Relaxed crystal structures

Zn4Te3Se (P-43m), relaxed in r2SCAN+rVV10:
{"group": "P-43m", "cell": {"a": 5.978}, "sites": [["Zn", "4e", 0.2408, 0.2408, 0.2408], ["Te", "3c", 0, 0.5, 0.5], ["Se", "1a", 0, 0, 0]]}

K2TeO3 (P-3), relaxed in r2SCAN+rVV10:
{"group": "P-3", "cell": {"a": 6.235, "c": 6.942}, "sites": [["K", "1a", 0, 0, 0], ["K", "1b", 0, 0, 0.5], ["K", "2d", "1/3", "2/3", 0.6181], ["Te", "2d", "1/3", "2/3", 0.1366], ["O", "6g", 0.1041, 0.3782, 0.2616]]}

Na2TeO3 (P21/c), relaxed in r2SCAN+rVV10:
{"group": "P2_1/c", "cell": {"a": 4.89, "b": 10.136, "c": 6.761, "beta": 92.15}, "sites": [["Na", "4e", 0.2461, 0.0864, 0.1401], ["Na", "4e", 0.2558, 0.7462, 0.5955], ["Te", "4e", 0.2588, 0.0823, 0.6643], ["O", "4e", 0.2299, 0.2177, 0.8543], ["O", "4e", 0.2483, 0.5635, 0.3367], ["O", "4e", 0.3587, 0.5947, 0.8522]]}

KTeOF3 (Pm), relaxed in HSEsol:
{"group": "Pm", "cell": {"a": 4.864, "b": 3.906, "c": 5.811, "beta": 97.62}, "sites": [["K", "1a", 0, 0, 0], ["Te", "1b", 0.4405, 0.5, 0.5736], ["O", "1a", 0.3948, 0, 0.6067], ["F", "1b", 0.1074, 0.5, 0.7162], ["F", "1b", 0.152, 0.5, 0.2925], ["F", "1b", 0.6039, 0.5, 0.9082]]}

KHTeO3 (P21/c), relaxed in r2SCAN+rVV10:
{"group": "P2_1/a", "cell": {"a": 16.785, "b": 6.322, "c": 3.885, "beta": 107.58}, "sites": [["K", "4e", 0.2033, 0.0299, 0.4404], ["Te", "4e", 0.0958, 0.5857, 0.8527], ["O", "4e", 0.0545, 0.8181, 0.1074], ["O", "4e", 0.12, 0.3901, 0.2262], ["O", "4e", 0.1976, 0.7143, 0.9319], ["H", "4e", 0.0062, 0.1799, -0.0098]]}

CsTeO2F (Cm), relaxed in r2SCAN+rVV10:
{"group": "Cm", "cell": {"a": 6.607, "b": 6.669, "c": 4.638, "beta": 92.9}, "sites": [["Cs", "2a", 0.48, 0, 0.48], ["Te", "2a", -0.007, 0, -0.025], ["O", "4b", 0.1712, 0.2104, 0.9886], ["F", "2a", 0.965, 0, 0.4098]]}

CsTeO2F (P21/c), relaxed in r2SCAN+rVV10:
{"group": "P2_1/c", "cell": {"a": 6.599, "b": 15.85, "c": 13.617, "beta": 115.33}, "sites": [["Cs", "4e", 0.1433, 0.1823, 0.3562], ["Cs", "4e", 0.2129, 0.6849, 0.495], ["Cs", "4e", 0.3508, 0.0723, 0.1018], ["Te", "4e", 0.0701, 0.0524, 0.7652], ["Te", "4e", 0.3132, 0.5314, 0.0885], ["Te", "4e", 0.4256, 0.1753, 0.694], ["O", "4e", 0.1415, 0.5228, 0.3761], ["O", "4e", 0.185, 0.5397, 0.1894], ["O", "4e", 0.203, 0.249, 0.1696], ["O", "4e", 0.2526, 0.0977, 0.582], ["O", "4e", 0.3556, 0.1076, 0.8086], ["O", "4e", 0.3894, 0.0164, 0.3239], ["F", "4e", 0.0106, 0.1395, 0.8657], ["F", "4e", 0.3569, 0.6602, 0.1191], ["F", "4e", 0.4867, 0.2377, 0.5745]]}

Cs6SbTe5O11F7 (P-1), relaxed in r2SCAN+rVV10:
{"group": "P-1", "cell": {"a": 6.605, "b": 15.757, "c": 13.708, "alpha": 89.82, "beta": 115.56, "gamma": 89.68}, "sites": [["Cs", "2i", 0.1515, 0.1814, 0.3633], ["Cs", "2i", 0.2072, 0.6859, 0.4917], ["Cs", "2i", 0.3608, 0.0717, 0.1016], ["Cs", "2i", 0.1494, 0.317, 0.86], ["Cs", "2i", 0.2067, 0.8122, 0.9921], ["Cs", "2i", 0.3522, 0.4284, 0.6021], ["Sb", "2i", 0.0551, 0.0655, 0.7526], ["Te", "2i", 0.3114, 0.5287, 0.089], ["Te", "2i", 0.4369, 0.1769, 0.7008], ["Te", "2i", 0.0691, 0.4467, 0.2656], ["Te", "2i", 0.3147, 0.9686, 0.5954], ["Te", "2i", 0.4286, 0.3214, 0.1987], ["O", "2i", 0.1416, 0.5226, 0.3751], ["O", "2i", 0.1842, 0.5388, 0.1892], ["O", "2i", 0.2076, 0.245, 0.1742], ["O", "2i", 0.2636, 0.0992, 0.5887], ["O", "2i", 0.3627, 0.1118, 0.8104], ["O", "2i", 0.3868, 0.0208, 0.3151], ["O", "2i", 0.1813, 0.9622, 0.6927], ["O", "2i", 0.2128, 0.254, 0.6745], ["O", "2i", 0.2542, 0.399, 0.0855], ["O", "2i", 0.3551, 0.39, 0.3101], ["O", "2i", 0.3901, 0.485, 0.8233], ["F", "2i", 0.1335, 0.9784, 0.87], ["F", "2i", 0.0244, 0.134, 0.8787], ["F", "2i", 0.3502, 0.659, 0.1146], ["F", "2i", 0.4924, 0.2401, 0.5781], ["F", "2i", 0.0079, 0.3605, 0.3659], ["F", "2i", 0.348, 0.8377, 0.6223], ["F", "2i", 0.4909, 0.2581, 0.0799]]}

Rb6SbTe5O11F7 (P-1), relaxed in r2SCAN+rVV10:
{"group": "P-1", "cell": {"a": 6.314, "b": 15.33, "c": 13.227, "alpha": 89.55, "beta": 115.41, "gamma": 89.93}, "sites": [["Rb", "2i", 0.1543, 0.1834, 0.368], ["Rb", "2i", 0.2039, 0.6835, 0.4882], ["Rb", "2i", 0.3568, 0.073, 0.1011], ["Rb", "2i", 0.1502, 0.3148, 0.8648], ["Rb", "2i", 0.2026, 0.8153, 0.9868], ["Rb", "2i", 0.3466, 0.4271, 0.6022], ["Sb", "2i", 0.059, 0.0653, 0.7588], ["Te", "2i", 0.3161, 0.5353, 0.0876], ["Te", "2i", 0.4465, 0.181, 0.7037], ["Te", "2i", 0.0756, 0.4468, 0.2727], ["Te", "2i", 0.321, 0.9636, 0.5956], ["Te", "2i", 0.4381, 0.319, 0.2001], ["O", "2i", 0.1508, 0.5233, 0.387], ["O", "2i", 0.1826, 0.544, 0.1915], ["O", "2i", 0.1947, 0.2472, 0.1784], ["O", "2i", 0.2783, 0.098, 0.5885], ["O", "2i", 0.387, 0.1085, 0.8187], ["O", "2i", 0.3664, 0.0307, 0.3109], ["O", "2i", 0.1823, 0.9569, 0.6969], ["O", "2i", 0.1982, 0.2522, 0.6791], ["O", "2i", 0.2669, 0.4015, 0.0831], ["O", "2i", 0.3811, 0.3937, 0.3168], ["O", "2i", 0.3715, 0.474, 0.8203], ["F", "2i", 0.1442, 0.9782, 0.8838], ["F", "2i", 0.0318, 0.1382, 0.8895], ["F", "2i", 0.3447, 0.6701, 0.1122], ["F", "2i", 0.479, 0.2512, 0.5724], ["F", "2i", 0.0251, 0.3555, 0.3797], ["F", "2i", 0.3409, 0.8279, 0.6188], ["F", "2i", 0.4791, 0.2488, 0.0734]]}

Cs6SbTe5O11F7 (P-1), relaxed in r2SCAN+rVV10:
{"group": "P-1", "cell": {"a": 6.643, "b": 15.871, "c": 13.506, "alpha": 90.63, "beta": 115.24, "gamma": 89.88}, "sites": [["Cs", "2i", 0.1383, 0.187, 0.3514], ["Cs", "2i", 0.2156, 0.685, 0.4992], ["Cs", "2i", 0.3622, 0.0782, 0.1017], ["Cs", "2i", 0.1418, 0.317, 0.8506], ["Cs", "2i", 0.2128, 0.8164, 1.0001], ["Cs", "2i", 0.3486, 0.4269, 0.5995], ["Sb", "2i", 0.2961, 0.9584, 0.5772], ["Te", "2i", 0.4264, 0.173, 0.6877], ["Te", "2i", 0.0818, 0.0504, 0.7655], ["Te", "2i", 0.3155, 0.5342, 0.0884], ["Te", "2i", 0.0686, 0.4501, 0.2631], ["Te", "2i", 0.4222, 0.3276, 0.1901], ["O", "2i", 0.1385, 0.5247, 0.3764], ["O", "2i", 0.1874, 0.5421, 0.19], ["O", "2i", 0.1988, 0.2524, 0.1623], ["O", "2i", 0.2871, 0.0916, 0.5757], ["O", "2i", 0.3664, 0.1026, 0.8036], ["O", "2i", 0.1882, 0.2409, 0.6598], ["O", "2i", 0.1668, 0.9605, 0.6814], ["O", "2i", 0.1537, 0.9762, 0.8778], ["O", "2i", 0.252, 0.4054, 0.0784], ["O", "2i", 0.3507, 0.3943, 0.307], ["O", "2i", 0.39, 0.4825, 0.8237], ["F", "2i", 0.3872, 0.024, 0.3187], ["F", "2i", 0.0405, 0.1407, 0.8733], ["F", "2i", 0.3661, 0.6623, 0.1251], ["F", "2i", 0.4836, 0.2418, 0.5711], ["F", "2i", 0.0042, 0.3629, 0.3618], ["F", "2i", 0.3815, 0.8355, 0.6376], ["F", "2i", 0.4897, 0.266, 0.0705]]}

Cs6SbTe5O11F7 (P1), relaxed in r2SCAN+rVV10:
{"group": "P1", "cell": {"a": 6.568, "b": 15.891, "c": 13.586, "alpha": 90.38, "beta": 115.01, "gamma": 89.99}, "sites": [["Cs", "1a", 0.1433, 0.1823, 0.3562], ["Cs", "1a", 0.2277, 0.6868, 0.5013], ["Cs", "1a", 0.3677, 0.0716, 0.1043], ["Cs", "1a", 0.1598, 0.3152, 0.8637], ["Cs", "1a", 0.2293, 0.8147, 1.0008], ["Cs", "1a", 0.3531, 0.4331, 0.6022], ["Cs", "1a", 0.8766, 0.8125, 0.6501], ["Cs", "1a", 0.7938, 0.3112, 0.5116], ["Cs", "1a", 0.6577, 0.9224, 0.8975], ["Cs", "1a", 0.8718, 0.6809, 0.1478], ["Cs", "1a", 0.8007, 0.1811, 0.0057], ["Cs", "1a", 0.6661, 0.5702, 0.4036], ["Sb", "1a", 0.303, 0.9604, 0.5778], ["Sb", "1a", 0.4712, 0.167, 0.6943], ["Te", "1a", 0.1025, 0.0499, 0.7707], ["Te", "1a", 0.3273, 0.5304, 0.0933], ["Te", "1a", 0.0804, 0.4475, 0.2701], ["Te", "1a", 0.4398, 0.3242, 0.1991], ["Te", "1a", 0.6853, 0.0298, 0.4134], ["Te", "1a", 0.5857, 0.8218, 0.3107], ["Te", "1a", 0.9381, 0.946, 0.2377], ["Te", "1a", 0.6956, 0.4654, 0.9148], ["Te", "1a", 0.9445, 0.5484, 0.7398], ["Te", "1a", 0.5899, 0.6726, 0.8105], ["O", "1a", 0.1515, 0.5235, 0.3806], ["O", "1a", 0.2, 0.5386, 0.1952], ["O", "1a", 0.216, 0.2483, 0.1718], ["O", "1a", 0.2977, 0.0906, 0.578], ["O", "1a", 0.3899, 0.1007, 0.8096], ["O", "1a", 0.1806, 0.9603, 0.6854], ["O", "1a", 0.1664, 0.9737, 0.88], ["O", "1a", 0.2687, 0.4015, 0.0872], ["O", "1a", 0.3651, 0.3914, 0.3143], ["O", "1a", 0.3974, 0.4796, 0.8276], ["O", "1a", 0.3907, 0.0156, 0.3204], ["O", "1a", 0.8746, 0.4733, 0.6282], ["O", "1a", 0.8246, 0.4565, 0.8135], ["O", "1a", 0.8203, 0.7453, 0.8372], ["O", "1a", 0.7464, 0.9012, 0.4232], ["O", "1a", 0.652, 0.8906, 0.1971], ["O", "1a", 0.827, 0.0373, 0.3175], ["O", "1a", 0.8612, 0.0206, 0.1268], ["O", "1a", 0.7556, 0.5939, 0.9216], ["O", "1a", 0.6587, 0.6038, 0.6952], ["O", "1a", 0.6256, 0.5165, 0.1802], ["O", "1a", 0.8171, 0.7501, 0.3355], ["F", "1a", 0.2041, 0.2353, 0.677], ["F", "1a", 0.6269, 0.9761, 0.6788], ["F", "1a", 0.0624, 0.1391, 0.881], ["F", "1a", 0.3691, 0.6592, 0.1237], ["F", "1a", 0.4499, 0.253, 0.5717], ["F", "1a", 0.012, 0.3626, 0.3704], ["F", "1a", 0.3937, 0.8355, 0.6398], ["F", "1a", 0.5108, 0.2637, 0.081], ["F", "1a", 0.9926, 0.859, 0.1349], ["F", "1a", 0.6498, 0.3368, 0.8835], ["F", "1a", 0.5333, 0.7568, 0.4312], ["F", "1a", 1.01, 0.6346, 0.6403], ["F", "1a", 0.6484, 0.1591, 0.3853], ["F", "1a", 0.5293, 0.736, 0.9301]]}
